Relaxed structures from a DFT study of gaseous Zr(OH); name: hydroxozirconium

They can include metastable forms and fragments. An ion may have rearranged or come apart. Learned potentials proposed many of the starting structures.

The neutral form of Zr(OH) (1 H, 1 O and 1 Zr atoms, doublet), relaxed in ωB97X-D3(BJ):
3
pbc="F F F"
Zr 0.073 0.806 -1.34
O -0.013 -0.157 0.262
H -0.059 -0.649 1.078

The cation of Zr(OH) (1 H, 1 O and 1 Zr atoms, charge +1, triplet), relaxed in ωB97X-D3(BJ):
3
pbc="F F F"
Zr 0.032 0.81 -1.312
O -0.006 -0.151 0.247
H -0.027 -0.659 1.065

The anion of Zr(OH) (1 H, 1 O and 1 Zr atoms, charge -1, triplet), relaxed in ωB97X-D3(BJ):
3
pbc="F F F"
Zr 0.276 0.818 -1.285
O -0.389 -0.217 0.281
H 0.113 -0.601 1.004
